Relaxed point defects in BaCuSeF (P4/nmm)

Each is one defect in a periodic cell, named by the atoms that it adds and removes. Nearby atoms may have rearranged, and its site needn't be the most stable one. Unless it was free, the lattice is the bulk crystal's, which may come from another functional.

One F vacancy (Ba16Cu16F15Se16, charge +1), relaxed in r2SCAN:
63
Lattice="-8.4426 -8.4426 0 8.4426 -8.4426 0 0 -8.4426 9.1717" pbc="T T T"
Cu -3.159 -13.682 0.022
Cu 1.062 -13.678 0.016
Cu 3.173 -11.7 0.009
Cu -5.271 -11.578 0.015
Cu -7.383 -9.467 0.012
Cu -3.18 -9.471 0.011
Cu 1.041 -9.458 0.023
Cu 5.283 -9.458 0.023
Cu -3.18 -5.234 0.011
Cu 1.043 -5.24 0.023
Se 3.168 -13.773 1.414
Se -1.068 -13.73 1.375
Se -5.281 -9.476 1.421
Se -1.049 -9.527 1.376
Se 3.165 -9.532 1.36
Se 7.377 -9.524 1.374
Se -1.045 -5.286 1.379
Se 3.165 -5.274 1.36
Ba 0.946 -15.833 2.875
Ba -3.056 -7.391 2.876
Ba -3.182 -15.831 2.999
Ba -7.376 -11.596 3.019
Ba -3.177 -11.595 3.021
Ba 1.065 -11.624 3.02
Ba 5.264 -11.624 3.022
Ba 1.072 -7.389 2.996
F 1.163 -17.829 4.584
F -1.054 -15.828 4.556
F 1.164 -13.827 4.583
F 5.162 -13.826 4.581
F -3.165 -13.715 4.581
F -5.279 -11.605 4.609
F -1.057 -11.607 4.581
F 3.163 -11.605 4.609
F 7.387 -11.605 4.58
F 1.049 -9.499 4.581
F 5.278 -9.499 4.582
F -3.281 -9.388 4.585
F -1.056 -7.385 4.553
F 3.165 -7.384 4.578
F 1.05 -5.273 4.58
Ba -1.044 -17.926 6.144
Ba -1.046 -13.726 6.143
Ba 7.371 -13.724 6.141
Ba -1.072 -9.485 6.141
Ba -5.279 -13.733 6.163
Ba 3.163 -9.473 6.165
Ba 3.161 -18.043 6.291
Ba 3.163 -13.602 6.293
Se -3.165 -20.016 7.789
Se 1.052 -20.047 7.795
Se -7.399 -15.807 7.799
Se -3.15 -15.809 7.803
Se 1.079 -15.81 7.756
Se 5.257 -15.81 7.758
Se -3.162 -11.604 7.79
Se 1.051 -11.573 7.793
Cu -1.057 -20.089 9.146
Cu -5.273 -15.869 9.139
Cu -1.008 -15.862 9.144
Cu 7.361 -15.863 9.139
Cu -1.053 -11.647 9.148
Cu 3.174 -15.866 9.153

One Se vacancy (Ba16Cu16F16Se15, charge +2), loosely relaxed in r2SCAN:
63
Lattice="-8.4426 -8.4426 0 8.4426 -8.4426 0 0 -8.4426 9.1717" pbc="T T T"
Cu 1.052 -13.689 0.019
Cu -7.39 -9.464 0.024
Cu 1.055 -10.03 0.2
Cu -1.641 -7.414 0.196
Cu 3.752 -7.414 0.2
Cu 1.054 -4.731 0.173
Se -1.04 -9.487 1.233
Se 3.151 -9.49 1.234
Se -1.036 -5.316 1.213
Se 3.146 -5.315 1.217
Se -1.029 -13.774 1.43
Se 3.132 -13.772 1.436
Se -5.305 -9.477 1.436
Se 7.415 -9.478 1.438
Ba -3.163 -11.614 2.929
Ba 5.279 -11.613 2.929
Ba 1.056 -7.395 2.883
Ba -3.112 -15.83 3.095
Ba 1.054 -15.836 3.097
Ba 1.057 -11.663 3.094
Ba -7.389 -11.559 3.097
Ba -3.216 -7.386 3.097
F 1.054 -9.488 4.506
F -1.042 -7.387 4.503
F 3.154 -7.388 4.502
F 1.055 -5.293 4.5
F -3.152 -13.685 4.567
F 5.261 -13.686 4.568
F -5.242 -11.594 4.565
F -1.087 -11.621 4.566
F 3.201 -11.622 4.564
F 7.354 -11.594 4.567
F -3.181 -9.532 4.563
F 5.29 -9.533 4.565
F 1.055 -17.906 4.743
F -1.02 -15.829 4.743
F 3.132 -15.83 4.74
F 1.053 -13.754 4.736
Ba -5.302 -13.736 6.085
Ba 7.411 -13.737 6.086
Ba -1.038 -9.473 6.089
Ba 3.143 -9.476 6.085
Ba -1.117 -18.001 6.213
Ba 3.228 -18.001 6.214
Ba -1.115 -13.654 6.212
Ba 3.22 -13.656 6.211
Se -3.242 -15.814 7.639
Se 5.346 -15.811 7.64
Se 1.053 -20.108 7.663
Se 1.058 -11.53 7.665
Se -3.175 -20.042 7.84
Se -7.388 -15.815 7.799
Se -3.16 -11.597 7.842
Cu -1.005 -20.253 9.128
Cu 3.117 -20.256 9.126
Cu -5.325 -19.913 9.141
Cu -5.271 -15.863 9.149
Cu 7.384 -15.866 9.146
Cu -1 -11.468 9.14
Cu -3.011 -22.191 9.153
Cu -3.328 -17.859 9.158
Cu 5.433 -17.857 9.154
Cu -3.331 -13.749 9.162

One Se vacancy (Ba16Cu16F16Se15, charge +1, atomic moments summing to 0.3 μB), relaxed in r2SCAN:
63
Lattice="-8.4426 -8.4426 0 8.4426 -8.4426 0 0 -8.4426 9.1717" pbc="T T T"
Cu 1.054 -13.682 0.015
Cu -7.389 -9.464 0.016
Cu 1.054 -9.761 0.084
Cu -1.437 -7.423 0.128
Cu 3.539 -7.418 0.131
Cu 1.056 -4.935 0.117
Se -1.048 -9.504 1.296
Se 3.158 -9.51 1.294
Se -1.051 -5.313 1.278
Se 3.159 -5.306 1.286
Se -1.036 -13.755 1.411
Se 3.143 -13.757 1.417
Se -5.298 -9.495 1.415
Se 7.406 -9.5 1.412
Ba 1.057 -7.393 2.907
Ba 1.053 -15.835 3.045
Ba -3.165 -11.613 2.974
Ba 1.056 -11.639 3.049
Ba 5.277 -11.615 2.973
Ba -3.134 -15.835 3.058
Ba -7.386 -11.582 3.051
Ba -3.198 -7.392 3.064
F 1.054 -9.489 4.531
F -1.042 -7.386 4.539
F 3.155 -7.386 4.536
F 1.055 -5.288 4.53
F -3.155 -13.706 4.579
F 5.265 -13.702 4.579
F -5.262 -11.596 4.572
F -1.067 -11.623 4.573
F 3.18 -11.623 4.573
F 7.375 -11.598 4.572
F -3.178 -9.518 4.578
F 5.286 -9.516 4.577
F 1.052 -17.92 4.665
F -1.033 -15.83 4.676
F 3.138 -15.83 4.671
F 1.052 -13.745 4.669
Ba -5.291 -13.717 6.117
Ba 7.398 -13.717 6.121
Ba -1.046 -9.496 6.118
Ba 3.153 -9.497 6.115
Ba -1.084 -17.976 6.209
Ba 3.191 -17.971 6.207
Ba -1.083 -13.681 6.209
Ba 3.191 -13.685 6.205
Se 1.059 -20.076 7.716
Se -3.215 -15.817 7.68
Se 5.321 -15.815 7.688
Se 1.061 -11.559 7.713
Se -3.164 -20.038 7.82
Se -7.388 -15.812 7.791
Se -3.164 -11.595 7.819
Cu -1.005 -20.178 9.145
Cu 3.127 -20.187 9.143
Cu -1.005 -11.546 9.148
Cu -3.066 -22.19 9.165
Cu -5.31 -19.979 9.15
Cu -3.278 -17.854 9.161
Cu 5.378 -17.856 9.169
Cu -5.274 -15.865 9.151
Cu 7.386 -15.866 9.151
Cu -3.283 -13.753 9.153

One Se vacancy (Ba16Cu16F16Se15, charge -1, atomic moments summing to 0.5 μB), relaxed in r2SCAN:
63
Lattice="-8.4426 -8.4426 0 8.4426 -8.4426 0 0 -8.4426 9.1717" pbc="T T T"
Cu -3.154 -13.694 0.036
Cu 1.099 -13.631 0.019
Cu -1.043 -11.694 0.012
Cu 3.126 -11.671 0.011
Cu -7.333 -9.534 0.017
Cu -3.206 -9.497 0.029
Cu 5.335 -9.517 0.036
Cu -5.33 -7.416 0.023
Cu -3.16 -5.258 0.034
Cu -1.06 -3.136 0.023
Se -1.058 -9.517 1.308
Se 3.191 -9.532 1.327
Se -1.03 -13.757 1.407
Se 3.167 -13.744 1.428
Se 7.42 -9.493 1.426
Se -1.073 -5.267 1.363
Se 3.196 -5.234 1.357
Se -5.279 -9.483 1.452
Ba 1.06 -7.384 2.939
Ba -3.18 -15.831 2.996
Ba 1.053 -15.828 3.031
Ba -7.384 -11.618 3.005
Ba -3.157 -11.611 3.017
Ba 1.059 -11.606 2.989
Ba 5.281 -11.615 3.022
Ba -3.141 -7.389 3.014
F -1.046 -20.044 4.6
F -3.171 -17.936 4.605
F -1.054 -15.831 4.626
F 3.153 -15.831 4.635
F -3.174 -13.726 4.602
F 1.051 -13.737 4.641
F 5.276 -13.726 4.619
F -5.279 -11.595 4.602
F -1.041 -11.614 4.586
F 3.158 -11.623 4.593
F -3.163 -9.496 4.617
F 1.052 -9.488 4.553
F -1.027 -7.394 4.581
F 3.148 -7.39 4.57
F 1.053 -5.291 4.565
F 1.052 -17.916 4.654
Ba -1.083 -17.931 6.222
Ba 3.181 -17.932 6.232
Ba -5.299 -13.715 6.169
Ba -1.085 -13.721 6.209
Ba 3.174 -13.725 6.222
Ba 7.403 -13.718 6.176
Ba -1.035 -9.511 6.179
Ba 3.14 -9.505 6.163
Se -3.17 -20.046 7.784
Se 1.044 -19.995 7.805
Se -7.395 -15.828 7.812
Se -3.27 -15.823 7.792
Se 5.337 -15.831 7.792
Se 1.046 -11.667 7.834
Se -3.175 -11.611 7.789
Cu 1.032 -14.651 8.834
Cu 1.051 -17.068 8.937
Cu -1.068 -15.821 8.963
Cu 3.146 -15.799 9.017
Cu -5.285 -19.967 9.163
Cu 7.392 -15.868 9.156

One Ba vacancy (Ba15Cu16F16Se16, charge -2), loosely relaxed in r2SCAN:
63
Lattice="-8.4426 -8.4426 0 8.4426 -8.4426 0 0 -8.4426 9.1717" pbc="T T T"
Cu 1.047 -13.828 0.028
Cu -3.179 -13.632 0.007
Cu -5.227 -11.635 0.001
Cu -3.162 -9.499 0.011
Cu 1.035 -9.524 0.025
Cu 5.255 -9.51 0.012
Cu -7.389 -9.313 0.04
Cu -1.112 -7.418 0.016
Cu 3.23 -7.42 0.016
Cu -3.166 -5.202 0.013
Cu 1.034 -5.175 0.022
Se -1.066 -13.735 1.35
Se -5.262 -9.515 1.346
Se 7.373 -9.52 1.341
Se 3.17 -13.736 1.351
Se -1.064 -9.519 1.401
Se 3.154 -9.519 1.395
Se -1.067 -5.29 1.399
Se 3.161 -5.286 1.39
Ba -3.032 -15.829 2.996
Ba 1.053 -11.743 2.993
Ba -3.16 -11.612 2.987
Ba 5.279 -11.612 2.987
Ba -7.391 -11.482 2.994
Ba -3.295 -7.389 2.999
Ba 1.055 -7.386 2.984
F 1.057 -9.521 4.537
F -1.078 -7.385 4.54
F 3.192 -7.387 4.537
F 1.056 -5.25 4.539
F -3.173 -13.7 4.561
F 5.279 -13.7 4.563
F -5.257 -11.612 4.558
F -1.071 -11.601 4.562
F 3.184 -11.603 4.559
F 7.37 -11.611 4.56
F -3.163 -9.515 4.561
F 5.271 -9.514 4.558
F 1.057 -18.105 4.749
F -1.213 -15.823 4.744
F 3.325 -15.823 4.752
F 1.056 -13.561 4.75
Ba -1.038 -17.915 6.139
Ba 3.149 -17.92 6.148
Ba -5.269 -13.712 6.128
Ba -1.044 -13.731 6.142
Ba 7.38 -13.709 6.126
Ba -1.06 -9.496 6.126
Ba 3.171 -9.5 6.128
Ba 3.152 -13.725 6.151
Se -3.159 -20.026 7.726
Se -7.387 -15.81 7.652
Se -3.159 -11.593 7.727
Se 1.061 -20.076 7.812
Se -3.2 -15.808 7.811
Se 5.315 -15.811 7.816
Se 1.061 -11.547 7.814
Se 1.055 -15.81 7.878
Cu -0.921 -24.306 9.157
Cu -1.081 -20.087 9.166
Cu 3.208 -20.089 9.17
Cu -5.401 -15.863 9.154
Cu -1.081 -11.64 9.167

One Cu vacancy (Ba16Cu15F16Se16, charge -1), loosely relaxed in r2SCAN:
63
Lattice="-8.4426 -8.4426 0 8.4426 -8.4426 0 0 -8.4426 9.1717" pbc="T T T"
Cu -3.177 -13.691 0.016
Cu 1.062 -13.697 0.024
Cu 3.151 -11.561 0.016
Cu -7.391 -9.462 0.018
Cu -3.167 -9.46 0.015
Cu 1.063 -9.46 0.014
Cu 5.265 -9.455 0.02
Cu 1.062 -5.254 0.014
Cu -3.175 -5.247 0.021
Cu 3.191 -3.255 0.013
Se -5.272 -9.575 1.334
Se -1.073 -13.727 1.391
Se 3.167 -13.638 1.369
Se -1.032 -9.528 1.384
Se 3.161 -9.469 1.407
Se 7.37 -9.526 1.389
Se -1.038 -5.286 1.389
Se 3.166 -5.334 1.397
Ba 1.101 -15.831 2.9
Ba -3.204 -7.392 2.894
Ba -3.162 -15.832 3.039
Ba -7.368 -11.619 3.013
Ba -3.179 -11.616 3.011
Ba 1.07 -11.603 3.011
Ba 5.263 -11.603 3.013
Ba 1.057 -7.389 3.042
F 1.062 -17.924 4.547
F -1.009 -15.828 4.533
F 3.17 -15.828 4.534
F 1.064 -13.734 4.547
F 5.27 -13.737 4.543
F -3.17 -9.481 4.546
F -1.099 -7.389 4.532
F -3.186 -17.933 4.615
F -5.273 -15.83 4.626
F -7.369 -13.727 4.616
F -3.182 -13.726 4.616
F -5.273 -11.655 4.629
F -1.053 -11.608 4.583
F 3.166 -11.559 4.627
F 7.388 -11.606 4.581
F 1.074 -9.492 4.617
Ba 3.168 -17.938 6.121
Ba 3.169 -13.712 6.124
Ba 7.381 -13.733 6.147
Ba -1.053 -17.92 6.15
Ba -1.048 -13.733 6.153
Ba -1.06 -9.479 6.154
Ba -5.276 -13.764 6.266
Ba 3.167 -9.446 6.272
Se -3.158 -20.049 7.773
Se 1.051 -20.021 7.778
Se -7.466 -15.819 7.819
Se -3.067 -15.81 7.831
Se 1.102 -15.814 7.751
Se 5.248 -15.811 7.767
Se -3.17 -11.571 7.782
Se 1.059 -11.613 7.781
Cu -1.052 -20.09 9.147
Cu -0.949 -15.856 9.141
Cu 3.17 -15.865 9.148
Cu 7.33 -15.863 9.15
Cu -1.056 -11.646 9.143

One interstitial F atom (Ba16Cu16F17Se16, charge -1), loosely relaxed in r2SCAN:
65
Lattice="-8.4426 -8.4426 0 8.4426 -8.4426 0 0 -8.4426 9.1717" pbc="T T T"
Cu -1.03 -11.613 0.004
Cu -7.404 -9.459 0.044
Cu -3.153 -9.458 0.039
Cu 1.033 -9.475 0.04
Cu 5.292 -9.473 0.035
Cu 7.413 -7.46 0.005
Cu 3.17 -7.34 0.015
Cu 1.111 -5.249 0.016
Cu 5.195 -5.247 0.02
Cu 3.17 -3.262 0.019
Se 3.163 -13.734 0.665
Se -1.094 -13.74 1.404
Se -5.275 -9.537 1.425
Se -1.057 -9.515 1.445
Se 3.165 -9.474 1.421
Se 7.385 -9.525 1.442
Se -1.02 -5.304 1.403
Se 3.154 -5.29 1.47
Ba 1.183 -15.701 3.022
Ba 1.18 -11.738 3.019
Ba 5.158 -11.739 3.016
Ba -3.286 -7.259 3.02
Ba -3.163 -15.837 3.052
Ba -7.396 -11.615 3.06
Ba -3.158 -11.613 3.055
Ba 1.049 -7.395 3.057
F 3.158 -13.726 3.465
F 1.074 -17.899 4.547
F -1.014 -15.813 4.545
F -3.184 -9.459 4.548
F 1.075 -9.542 4.548
F 5.259 -9.54 4.547
F -1.096 -7.37 4.55
F -5.277 -15.815 4.627
F -7.371 -13.723 4.63
F -3.186 -13.722 4.628
F -5.275 -11.627 4.63
F -1.014 -11.627 4.55
F 7.346 -11.626 4.554
F 3.171 -15.966 4.721
F 0.919 -13.718 4.728
F 5.413 -13.718 4.718
F 3.171 -11.476 4.717
Ba -1.057 -17.938 6.094
Ba 3.17 -13.72 6.099
Ba -1.052 -9.493 6.092
Ba 3.165 -17.978 6.208
Ba -1.098 -13.719 6.2
Ba 7.426 -13.718 6.201
Ba 3.168 -9.462 6.197
Ba -5.28 -13.722 6.28
Se 1.002 -19.97 7.741
Se -7.45 -15.902 7.722
Se -3.099 -15.896 7.724
Se -3.103 -11.528 7.731
Se -3.165 -20.035 7.824
Se 1.062 -15.817 7.818
Se 5.278 -15.813 7.821
Se 1.065 -11.59 7.82
Cu 0.803 -22.145 9.092
Cu 3.18 -19.821 9.101
Cu -5.265 -16.099 9.09
Cu -2.92 -13.701 9.097
Cu -1.066 -15.899 9.167
Cu -1.063 -11.625 9.164

One interstitial Se atom (Ba16Cu16F16Se17, charge -2), loosely relaxed in r2SCAN:
65
Lattice="-8.4426 -8.4426 0 8.4426 -8.4426 0 0 -8.4426 9.1717" pbc="T T T"
Cu -3.004 -13.573 0.029
Cu -0.973 -7.54 0.013
Cu 3.088 -7.545 0.033
Cu 0.976 -5.442 0.05
Cu -4.822 -11.694 0.161
Cu -6.181 -7.185 0.245
Se 0.366 -16.903 0.921
Se 6.58 -10.231 1.33
Se 3.177 -5.325 1.33
Se 3.161 -13.699 1.368
Se -0.985 -13.5 1.438
Se -4.854 -9.575 1.38
Se -1.073 -5.47 1.435
Se 2.947 -9.548 1.463
Se -0.967 -9.501 1.559
Ba -3.003 -15.987 2.763
Ba -7.53 -11.394 2.753
Ba -3.122 -7.435 3.017
Ba -3.08 -11.6 3.102
Ba 1.079 -7.356 3.117
Ba 1.045 -11.535 3.151
Ba 5.006 -11.767 3.276
Ba 1.249 -15.592 3.374
F -5.123 -15.83 4.445
F -3.076 -13.817 4.433
F -7.38 -13.508 4.359
F -5.326 -11.508 4.425
F -1.047 -15.794 4.53
F 7.352 -11.534 4.507
F 1.094 -17.898 4.571
F 5.224 -9.478 4.612
F -1.067 -7.404 4.623
F 5.217 -13.854 4.733
F -1.035 -11.542 4.731
F -3.072 -9.483 4.688
F 1.061 -9.45 4.722
F 3.34 -15.78 4.788
F 1.094 -13.534 4.846
F 3.029 -11.553 4.9
Ba -5.227 -13.645 5.922
Ba 7.437 -13.619 6.021
Ba -1.059 -17.884 6.088
Ba 3.203 -17.961 6.154
Ba -1.123 -13.733 6.201
Ba 3.202 -9.333 6.26
Ba -1.01 -9.437 6.437
Ba 3.196 -13.693 6.452
Se -7.332 -15.454 7.255
Se -3.281 -11.68 7.619
Se -3.042 -19.996 7.685
Se 1.061 -19.932 7.694
Se 1.074 -15.866 7.709
Se -3.077 -15.819 7.808
Se 0.945 -11.754 7.841
Se 5.305 -15.808 7.914
Cu -0.944 -23.762 8.904
Cu 0.986 -21.935 9.055
Cu 3.158 -20.085 9.13
Cu -6.677 -18.478 9.105
Cu 4.832 -17.971 9.091
Cu -2.831 -17.907 9.147
Cu -3.214 -13.687 9.141
Cu -1.204 -12 9.089
Cu -0.978 -19.881 9.155
Cu 0.946 -17.891 9.169

One interstitial Se atom (Ba16Cu16F16Se17, charge -1, atomic moments summing to 0.7 μB), loosely relaxed in r2SCAN:
65
Lattice="-8.4426 -8.4426 0 8.4426 -8.4426 0 0 -8.4426 9.1717" pbc="T T T"
Cu -3.012 -13.546 0.034
Cu 3.079 -7.546 0.022
Cu -4.856 -11.646 0.117
Cu 0.971 -5.453 0.055
Cu -6.034 -7.423 0.206
Se 0.182 -16.984 0.898
Se 6.646 -10.187 1.32
Se -4.915 -9.449 1.347
Se 3.181 -5.298 1.319
Se 3.156 -13.744 1.368
Se -0.967 -13.49 1.434
Se -1.083 -5.464 1.449
Se 2.971 -9.553 1.473
Se -0.976 -9.486 1.551
Ba -3.046 -15.918 2.806
Ba -7.483 -11.464 2.815
Ba -3.097 -11.57 3.076
Ba -3.111 -7.415 3.07
Ba 1.085 -7.356 3.1
Ba 5.055 -11.763 3.233
Ba 1.039 -11.544 3.156
Ba 1.229 -15.602 3.355
F -3.089 -13.772 4.437
F -7.376 -13.551 4.413
F -5.317 -11.51 4.433
F -5.14 -15.815 4.461
F -1.052 -15.793 4.532
F 7.359 -11.542 4.504
F 1.089 -17.9 4.556
F 5.246 -9.482 4.574
F -1.04 -7.388 4.649
F 5.225 -13.809 4.73
F -1.054 -11.539 4.711
F -3.092 -9.481 4.688
F 1.061 -9.446 4.711
F 3.313 -15.776 4.783
F 1.095 -13.554 4.836
F 3.072 -11.58 4.843
Ba -5.222 -13.639 5.944
Ba 7.434 -13.604 6.046
Ba -1.048 -17.89 6.091
Ba 3.185 -17.958 6.158
Ba -1.121 -13.722 6.181
Ba 3.215 -9.36 6.207
Ba 3.203 -13.693 6.439
Ba -1.019 -9.442 6.404
Se -7.302 -15.494 7.352
Se -3.04 -19.973 7.691
Se 1.061 -19.952 7.715
Se 1.066 -15.866 7.714
Se -3.288 -11.66 7.651
Se -3.084 -15.799 7.786
Se 5.309 -15.802 7.931
Se 0.929 -11.751 7.857
Cu -0.945 -23.695 8.914
Cu 1.088 -22.028 9.088
Cu 3.138 -20.1 9.133
Cu -6.709 -18.435 9.105
Cu 4.838 -17.958 9.102
Cu -2.846 -17.882 9.144
Cu -3.211 -13.7 9.149
Cu -1.217 -12.027 9.083
Cu -0.981 -19.871 9.153
Cu 0.955 -17.906 9.167
Cu -0.994 -15.969 9.168

One interstitial Ba atom (Ba17Cu16F16Se16, charge +2), loosely relaxed in r2SCAN:
65
Lattice="-8.4426 -8.4426 0 8.4426 -8.4426 0 0 -8.4426 9.1717" pbc="T T T"
Cu -2.988 -9.487 0.009
Cu 5.105 -9.477 0.009
Cu 1.037 -9.386 0.008
Cu -0.985 -7.421 0.005
Cu 1.038 -5.352 0.025
Cu -3.021 -5.252 0.023
Cu 5.133 -5.25 0.024
Ba 1.069 -15.832 0.221
Cu 1.053 -12.85 0.294
Cu -4.395 -7.41 0.288
Cu 6.534 -7.406 0.275
Cu 1.046 -1.91 0.295
Se -1.048 -13.736 1.319
Se 3.168 -13.731 1.332
Se -5.278 -9.507 1.32
Se 7.4 -9.501 1.312
Se 3.125 -9.481 1.429
Se -1.026 -5.335 1.449
Se 3.129 -5.324 1.426
Se -1.017 -9.474 1.451
Ba -3.165 -11.611 2.949
Ba 5.279 -11.604 2.947
Ba -3.169 -15.833 3.079
Ba -7.385 -11.606 3.086
Ba 1.059 -11.609 3.092
Ba -3.172 -7.391 3.098
Ba 1.061 -7.386 3.184
Ba 1.056 -15.833 3.483
F -5.155 -15.824 4.542
F -3.137 -13.682 4.535
F 5.244 -13.674 4.539
F -7.386 -13.594 4.54
F -5.238 -11.57 4.542
F -1.092 -11.638 4.538
F 3.21 -11.636 4.541
F 7.353 -11.567 4.538
F 1.057 -9.615 4.54
F -3.201 -9.538 4.545
F 5.308 -9.53 4.537
F -1.172 -7.383 4.537
F 1.056 -18.004 4.702
F -1.125 -15.826 4.686
F 3.227 -15.828 4.707
F 1.057 -13.654 4.699
Ba -5.223 -13.658 6.108
Ba 7.333 -13.656 6.108
Ba -1.109 -9.545 6.109
Ba 3.221 -9.541 6.103
Ba -1.095 -17.963 6.184
Ba 3.202 -17.968 6.196
Ba -1.091 -13.681 6.181
Ba 3.201 -13.679 6.193
Se 1.048 -7.375 6.616
Se 1.054 -19.916 7.645
Se -3.04 -15.815 7.63
Se 5.155 -15.811 7.631
Se 1.063 -11.723 7.632
Se 1.049 -15.813 7.707
Se -3.162 -20.037 7.848
Se -3.152 -11.597 7.854
Cu 3.173 -19.928 9.15
Cu -1.017 -11.852 9.132
Cu 3.162 -11.792 9.148
Cu -1.049 -19.897 9.162
Cu 3.091 -15.861 9.169

One interstitial Ba atom (Ba17Cu16F16Se16, charge +1, atomic moments summing to 0.5 μB), loosely relaxed in r2SCAN:
65
Lattice="-8.4426 -8.4426 0 8.4426 -8.4426 0 0 -8.4426 9.1717" pbc="T T T"
Cu -1.044 -11.436 0.028
Cu 3.153 -11.437 0.027
Cu -3.008 -9.477 0.03
Cu 5.126 -9.473 0.025
Cu -0.981 -7.416 0.02
Cu 3.07 -7.412 0.013
Cu -3.021 -5.26 0.03
Cu 5.141 -5.259 0.03
Cu -1.023 -3.372 0.009
Cu 3.131 -3.365 0.01
Ba 1.076 -15.839 0.15
Cu 6.619 -7.405 0.223
Cu 1.057 -12.92 0.269
Cu -4.464 -7.395 0.262
Cu 1.055 -1.858 0.272
Se -1.055 -13.701 1.319
Se 3.182 -13.69 1.334
Se -5.259 -9.535 1.337
Se 7.385 -9.53 1.33
Se 3.123 -9.45 1.447
Se -1.008 -5.344 1.444
Se 3.123 -5.342 1.439
Se -1.003 -9.45 1.455
Ba -3.148 -15.829 3.047
Ba -3.165 -11.617 2.951
Ba 5.284 -11.61 2.952
Ba -7.383 -11.612 3.075
Ba 1.059 -11.617 3.068
Ba -3.183 -7.388 3.066
Ba 1.059 -7.391 3.19
Ba 1.057 -15.833 3.41
F -5.131 -15.83 4.533
F -3.132 -13.693 4.541
F 5.238 -13.686 4.546
F -7.388 -13.593 4.548
F -5.237 -11.577 4.549
F -1.089 -11.641 4.546
F 3.207 -11.639 4.546
F 7.355 -11.575 4.548
F 1.055 -9.635 4.541
F -3.204 -9.534 4.546
F 5.311 -9.526 4.54
F -1.196 -7.388 4.534
F 1.056 -17.993 4.693
F -1.105 -15.832 4.68
F 3.213 -15.831 4.693
F 1.055 -13.672 4.688
Ba -5.212 -13.658 6.121
Ba 7.318 -13.656 6.124
Ba -1.117 -9.551 6.121
Ba 3.225 -9.55 6.117
Ba -1.103 -17.979 6.194
Ba 3.208 -17.982 6.2
Ba -1.103 -13.677 6.188
Ba 3.206 -13.673 6.194
Se 1.046 -7.4 6.575
Se -3.026 -15.819 7.648
Se 1.052 -11.722 7.637
Se 1.053 -19.909 7.661
Se 1.05 -15.814 7.697
Se 5.131 -15.816 7.652
Se -3.174 -20.036 7.86
Se -3.161 -11.594 7.862
Cu 1.053 -13.762 9.149
Cu 1.056 -17.832 9.154

One interstitial Cu atom (Ba16Cu17F16Se16, charge +1), loosely relaxed in r2SCAN:
65
Lattice="-8.4426 -8.4426 0 8.4426 -8.4426 0 0 -8.4426 9.1717" pbc="T T T"
Cu 1.028 -13.88 0.03
Cu -3.302 -13.57 0.043
Cu 3.168 -11.579 0.037
Cu -3.035 -9.463 0.026
Cu 1.089 -9.483 0.024
Cu 5.223 -9.385 0.035
Cu -5.476 -7.413 0.029
Cu -1.089 -7.374 0.004
Cu 3.093 -7.416 0.03
Cu -0.932 -3.264 0.021
Cu 0.397 -16.471 0.111
Cu 1.085 -5.325 0.057
Cu -3.14 -5.249 0.057
Cu 6.661 -7.078 0.164
Cu 1.344 -1.769 0.184
Se 7.447 -9.45 1.306
Se -1.034 -13.672 1.391
Se 3.154 -13.726 1.387
Se -5.21 -9.475 1.385
Se -1.003 -9.469 1.436
Se 3.187 -9.48 1.442
Se -1.023 -5.274 1.437
Se 3.158 -5.321 1.474
Ba -3.122 -11.561 3.011
Ba 1.07 -11.593 3.017
Ba 5.29 -11.598 2.982
Ba -3.147 -7.381 3.022
Ba -3.176 -15.825 3.093
Ba 1.09 -15.812 3.141
Ba -7.372 -11.627 3.096
Ba 1.065 -7.388 3.092
F -1.065 -20.011 4.588
F -3.127 -17.954 4.59
F 1.052 -17.949 4.627
F -5.239 -15.806 4.634
F -1.055 -15.832 4.622
F 3.198 -15.85 4.618
F -7.363 -13.69 4.636
F -3.126 -13.678 4.566
F 1.038 -13.691 4.616
F 5.279 -13.691 4.558
F -5.232 -11.571 4.57
F -1.041 -11.602 4.609
F 3.195 -11.607 4.561
F -3.16 -9.489 4.612
F 1.071 -9.518 4.627
F -1.069 -7.374 4.627
Ba 3.173 -13.718 6.127
Ba 3.158 -17.96 6.197
Ba -1.047 -17.927 6.214
Ba -1.076 -13.726 6.195
Ba 7.364 -13.665 6.165
Ba -5.191 -13.634 6.179
Ba -1.06 -9.496 6.195
Ba 3.217 -9.513 6.167
Se -7.231 -15.665 7.381
Se 5.128 -15.825 7.659
Se 1.067 -11.74 7.662
Se 1.065 -20.064 7.841
Se -3.161 -20.019 7.798
Se -3.199 -15.802 7.842
Se 1.033 -15.829 7.797
Se -3.122 -11.563 7.882
Cu 3.219 -11.837 9.144
Cu -1.053 -19.947 9.155
